Relaxed structures: P6/mmm YGa2(0001) on P4/mmm FePt(100)

4 cells of YGa2(0001) on 6 of FePt(100), with [1-100] along [001]; the film is strained by +2.9% and −1.8% in the plane and −0.4% along its normal. The learned potential PET-MAD placed the film on the substrate, for up to three pairs of terminations. DFT then relaxed up to 6 Å on each side of the interface, with the rest of the substrate held and the rest of the film rigid, and the same atoms of each slab alone.

The interface (30 Fe, 24 Ga, 30 Pt and 12 Y atoms), relaxed in r2SCAN+rVV10:
96
Lattice="0 7.4183 0 -8.1816 0 0 0 0 38.4" pbc="T T F"
Fe -5.454 0 7.084
Fe -2.727 0 7.084
Fe 0 0 7.084
Fe -5.454 3.709 7.084
Fe -2.727 3.709 7.084
Fe 0 3.709 7.084
Pt -6.818 1.855 8.447
Pt -4.091 1.855 8.447
Pt -1.364 1.855 8.447
Pt -6.818 5.564 8.447
Pt -4.091 5.564 8.447
Pt -1.364 5.564 8.447
Fe -5.454 0 9.811
Fe -2.727 0 9.811
Fe 0 0 9.811
Fe -5.454 3.709 9.811
Fe -2.727 3.709 9.811
Fe 0 3.709 9.811
Pt -6.818 1.855 11.175
Pt -4.091 1.855 11.175
Pt -1.364 1.855 11.175
Pt -6.818 5.564 11.175
Pt -4.091 5.564 11.175
Pt -1.364 5.564 11.175
Fe -5.454 0 12.538
Fe -2.727 0 12.538
Fe 0 0 12.538
Fe -5.454 3.709 12.538
Fe -2.727 3.709 12.538
Fe 0 3.709 12.538
Pt -6.818 1.855 13.902
Pt -4.091 1.855 13.902
Pt -1.364 1.855 13.902
Pt -6.818 5.564 13.902
Pt -4.091 5.564 13.902
Pt -1.364 5.564 13.902
Fe -5.448 0 15.241
Fe -0.001 0 15.209
Fe -2.731 3.71 15.218
Fe -2.74 -0.001 15.276
Fe -8.167 3.709 15.282
Fe -5.468 3.709 15.262
Pt -6.824 1.817 16.64
Pt -1.369 1.849 16.609
Pt -4.089 1.865 16.632
Pt -6.824 5.6 16.636
Pt -4.09 5.553 16.636
Pt -1.369 5.57 16.61
Fe -0.142 0.001 17.947
Fe -2.676 3.709 17.891
Fe -5.254 0.001 18.018
Fe -5.644 3.71 18.02
Fe -8.064 3.708 18.115
Fe -2.79 7.417 18.194
Pt -6.813 1.529 19.399
Pt -1.362 1.932 19.358
Pt -4.119 2.139 19.393
Pt -4.119 5.278 19.4
Pt -1.36 5.482 19.361
Pt -6.812 5.89 19.391
Y -4.707 0.005 21.146
Y -6.465 3.717 21.123
Y -0.419 7.417 21.212
Y -2.529 3.704 21.262
Ga -2.516 1.219 23.33
Ga -0.459 4.933 23.331
Ga -6.606 1.243 23.35
Ga -0.469 2.497 23.441
Ga -4.553 4.949 23.354
Ga -6.603 6.2 23.448
Ga -2.507 6.208 23.439
Ga -4.554 2.491 23.452
Y -4.555 0.01 25.403
Y -0.466 0.01 25.402
Y -6.604 3.72 25.405
Y -2.511 3.718 25.403
Ga -6.603 1.231 27.434
Ga -2.512 1.231 27.434
Ga -4.558 2.495 27.42
Ga -0.467 2.495 27.42
Ga -4.558 4.94 27.434
Ga -0.467 4.94 27.434
Ga -6.603 6.205 27.42
Ga -2.512 6.205 27.42
Y -4.558 0.007 29.461
Y -0.467 0.007 29.461
Y -6.603 3.716 29.461
Y -2.513 3.716 29.461
Ga -6.607 1.228 31.271
Ga -2.516 1.228 31.271
Ga -4.561 2.491 31.265
Ga -0.47 2.491 31.265
Ga -4.562 4.937 31.271
Ga -0.471 4.937 31.271
Ga -6.606 6.2 31.265
Ga -2.516 6.2 31.265

The strained slab of P6/mmm YGa2(0001) alone (24 Ga and 12 Y atoms), relaxed in r2SCAN+rVV10:
36
Lattice="0 7.4183 0 -8.1816 0 0 0 0 23.04" pbc="T T F"
Y -4.579 0.017 6.669
Y -0.489 0.017 6.669
Y -6.625 3.733 6.669
Y -2.534 3.733 6.669
Ga -6.625 1.247 8.484
Ga -2.534 1.247 8.485
Ga -4.58 2.501 8.463
Ga -0.489 2.501 8.463
Ga -4.58 4.955 8.488
Ga -0.489 4.955 8.488
Ga -6.625 6.211 8.467
Ga -2.534 6.211 8.468
Y -4.579 0.018 10.564
Y -0.488 0.018 10.564
Y -6.625 3.726 10.564
Y -2.534 3.726 10.564
Ga -4.579 2.504 12.549
Ga -0.488 2.504 12.549
Ga -6.624 6.213 12.549
Ga -2.533 6.213 12.549
Ga -6.624 1.24 12.563
Ga -2.534 1.24 12.563
Ga -4.579 4.949 12.563
Ga -0.488 4.949 12.563
Y -4.579 0.016 14.591
Y -0.488 0.016 14.591
Y -6.625 3.725 14.591
Y -2.534 3.725 14.591
Ga -6.628 1.236 16.4
Ga -2.538 1.236 16.4
Ga -4.582 2.5 16.394
Ga -0.491 2.5 16.394
Ga -4.583 4.946 16.4
Ga -0.492 4.946 16.4
Ga -6.628 6.209 16.394
Ga -2.537 6.209 16.394

The interface (30 Fe, 24 Ga, 30 Pt and 12 Y atoms), relaxed in r2SCAN+rVV10:
96
Lattice="0 7.4183 0 -8.1816 0 0 0 0 38.4" pbc="T T F"
Pt -6.818 1.855 7.385
Pt -4.091 1.855 7.385
Pt -1.364 1.855 7.385
Pt -6.818 5.564 7.385
Pt -4.091 5.564 7.385
Pt -1.364 5.564 7.385
Fe -5.454 0 8.748
Fe -2.727 0 8.748
Fe 0 0 8.748
Fe -5.454 3.709 8.748
Fe -2.727 3.709 8.748
Fe 0 3.709 8.748
Pt -6.818 1.855 10.112
Pt -4.091 1.855 10.112
Pt -1.364 1.855 10.112
Pt -6.818 5.564 10.112
Pt -4.091 5.564 10.112
Pt -1.364 5.564 10.112
Fe -5.454 0 11.476
Fe -2.727 0 11.476
Fe 0 0 11.476
Fe -5.454 3.709 11.476
Fe -2.727 3.709 11.476
Fe 0 3.709 11.476
Pt -6.818 1.855 12.839
Pt -4.091 1.855 12.839
Pt -1.364 1.855 12.839
Pt -6.818 5.564 12.839
Pt -4.091 5.564 12.839
Pt -1.364 5.564 12.839
Fe -5.454 0 14.203
Fe -2.727 0 14.203
Fe 0 0 14.203
Fe -5.454 3.709 14.203
Fe -2.727 3.709 14.203
Fe 0 3.709 14.203
Pt -6.822 1.842 15.563
Pt -1.364 1.843 15.566
Pt -4.089 1.866 15.554
Pt -6.82 5.575 15.554
Pt -4.087 5.551 15.563
Pt -1.363 5.552 15.566
Fe -8.167 3.705 16.917
Fe -5.503 3.706 16.883
Fe -2.687 3.697 16.898
Fe -5.406 7.415 16.883
Fe -2.742 7.414 16.917
Fe -0.041 7.406 16.897
Pt -6.819 1.746 18.307
Pt -4.084 1.923 18.28
Pt -1.319 1.869 18.322
Pt -4.091 5.456 18.307
Pt -6.826 5.632 18.28
Pt -1.409 5.578 18.322
Fe -5.624 3.658 19.402
Fe -5.286 7.367 19.402
Fe -2.804 0.108 19.465
Fe -8.105 3.817 19.464
Fe -2.616 3.652 19.558
Fe -0.112 7.36 19.558
Ga -4.314 2.057 20.927
Ga -6.596 5.767 20.927
Ga -0.662 2.127 21.043
Ga -2.065 5.837 21.043
Ga -6.606 1.115 21.138
Ga -4.304 4.825 21.137
Ga -2.449 0.807 21.899
Ga -0.279 4.516 21.898
Y -6.272 3.316 23.062
Y -2.542 3.434 23.141
Y -4.637 7.025 23.063
Y -0.186 7.143 23.141
Ga -2.4 0.88 24.969
Ga -0.328 4.589 24.969
Ga -6.467 0.92 25.119
Ga -4.442 4.629 25.119
Ga -0.352 2.148 25.294
Ga -4.421 2.158 25.296
Ga -6.489 5.867 25.296
Ga -2.376 5.857 25.294
Y -6.478 3.393 27.182
Y -2.387 3.393 27.182
Y -4.432 7.102 27.182
Y -0.341 7.102 27.182
Ga -6.48 0.907 29.233
Ga -2.389 0.907 29.233
Ga -4.434 2.17 29.226
Ga -0.343 2.17 29.226
Ga -4.434 4.616 29.233
Ga -0.344 4.616 29.233
Ga -6.479 5.88 29.226
Ga -2.388 5.88 29.226
Y -6.484 3.392 31.111
Y -2.394 3.392 31.111
Y -4.439 7.102 31.111
Y -0.348 7.102 31.111

The strained slab of P6/mmm YGa2(0001) alone (24 Ga and 12 Y atoms), relaxed in r2SCAN+rVV10:
36
Lattice="0 7.4183 0 -8.1816 0 0 0 0 23.04" pbc="T T F"
Ga -6.475 1.15 6.649
Ga -0.339 4.859 6.649
Ga -2.385 1.15 6.651
Ga -4.43 2.386 6.651
Ga -0.339 2.386 6.651
Ga -4.43 4.859 6.651
Ga -6.476 6.096 6.65
Ga -2.385 6.096 6.651
Y -6.476 3.623 8.392
Y -2.384 3.623 8.392
Y -4.431 7.332 8.392
Y -0.339 7.332 8.392
Ga -6.475 1.139 10.49
Ga -2.384 1.139 10.489
Ga -4.43 2.399 10.498
Ga -0.339 2.399 10.498
Ga -4.43 4.848 10.491
Ga -0.339 4.848 10.492
Ga -6.475 6.108 10.497
Ga -2.384 6.108 10.496
Y -6.475 3.624 12.477
Y -2.384 3.624 12.477
Y -4.43 7.333 12.477
Y -0.339 7.333 12.477
Ga -6.478 1.139 14.527
Ga -2.387 1.139 14.527
Ga -4.431 2.402 14.521
Ga -0.341 2.402 14.521
Ga -4.432 4.848 14.527
Ga -0.341 4.848 14.527
Ga -6.477 6.111 14.521
Ga -2.386 6.111 14.521
Y -6.482 3.624 16.405
Y -2.391 3.624 16.405
Y -4.437 7.333 16.405
Y -0.346 7.333 16.405

The interface (30 Fe, 24 Ga, 30 Pt and 12 Y atoms), relaxed in r2SCAN+rVV10:
96
Lattice="0 7.4183 0 -8.1816 0 0 0 0 38.4" pbc="T T F"
Fe -5.454 0 7.106
Fe -2.727 0 7.106
Fe 0 0 7.106
Fe -5.454 3.709 7.106
Fe -2.727 3.709 7.106
Fe 0 3.709 7.106
Pt -6.818 1.855 8.47
Pt -4.091 1.855 8.47
Pt -1.364 1.855 8.47
Pt -6.818 5.564 8.47
Pt -4.091 5.564 8.47
Pt -1.364 5.564 8.47
Fe -5.454 0 9.833
Fe -2.727 0 9.833
Fe 0 0 9.833
Fe -5.454 3.709 9.833
Fe -2.727 3.709 9.833
Fe 0 3.709 9.833
Pt -6.818 1.855 11.197
Pt -4.091 1.855 11.197
Pt -1.364 1.855 11.197
Pt -6.818 5.564 11.197
Pt -4.091 5.564 11.197
Pt -1.364 5.564 11.197
Fe -5.454 0 12.56
Fe -2.727 0 12.56
Fe 0 0 12.56
Fe -5.454 3.709 12.56
Fe -2.727 3.709 12.56
Fe 0 3.709 12.56
Pt -6.818 1.855 13.924
Pt -4.091 1.855 13.924
Pt -1.364 1.855 13.924
Pt -6.818 5.564 13.924
Pt -4.091 5.564 13.924
Pt -1.364 5.564 13.924
Fe -0.038 0.002 15.248
Fe -5.447 7.408 15.191
Fe -2.693 0.003 15.267
Fe -8.17 3.709 15.318
Fe -5.466 3.712 15.338
Fe -2.723 3.705 15.302
Pt -6.817 1.767 16.616
Pt -4.085 1.784 16.62
Pt -4.077 5.613 16.637
Pt -1.355 1.833 16.708
Pt -1.361 5.587 16.651
Pt -6.83 5.658 16.666
Fe -8.075 3.69 17.909
Fe -2.778 3.676 17.87
Fe -5.412 7.392 17.949
Fe -5.495 3.743 17.962
Fe -2.613 0 18.139
Fe -0.134 7.417 18.114
Pt -6.758 1.763 19.302
Pt -4.092 1.857 19.309
Pt -1.376 5.292 19.377
Pt -4.08 5.566 19.362
Pt -6.843 5.666 19.445
Pt -1.324 2.052 19.593
Ga -7.58 3.625 20.81
Ga -3.14 3.681 20.838
Ga -5.306 7.417 20.791
Ga -1.14 7.251 20.958
Ga -5.373 4.868 21.408
Ga -3.159 1.19 21.505
Ga -7.381 1.193 21.631
Ga -1.231 4.901 21.868
Y -1.23 2.424 23.24
Y -5.267 2.497 23.154
Y -7.27 6.195 23.213
Y -3.372 6.22 23.18
Ga -7.346 3.692 25.245
Ga -1.219 7.399 25.248
Ga -7.351 1.244 25.333
Ga -3.265 1.243 25.343
Ga -3.264 3.695 25.255
Ga -1.216 4.951 25.306
Ga -5.308 7.41 25.264
Ga -5.305 4.949 25.361
Y -5.306 2.473 27.299
Y -1.216 2.473 27.299
Y -7.352 6.182 27.299
Y -3.261 6.182 27.299
Ga -7.353 1.25 29.343
Ga -3.263 1.25 29.343
Ga -7.354 3.696 29.35
Ga -3.264 3.696 29.35
Ga -5.308 4.96 29.343
Ga -1.217 4.96 29.343
Ga -5.309 7.405 29.35
Ga -1.218 7.405 29.35
Y -5.313 2.473 31.227
Y -1.223 2.473 31.227
Y -7.359 6.182 31.227
Y -3.268 6.182 31.227
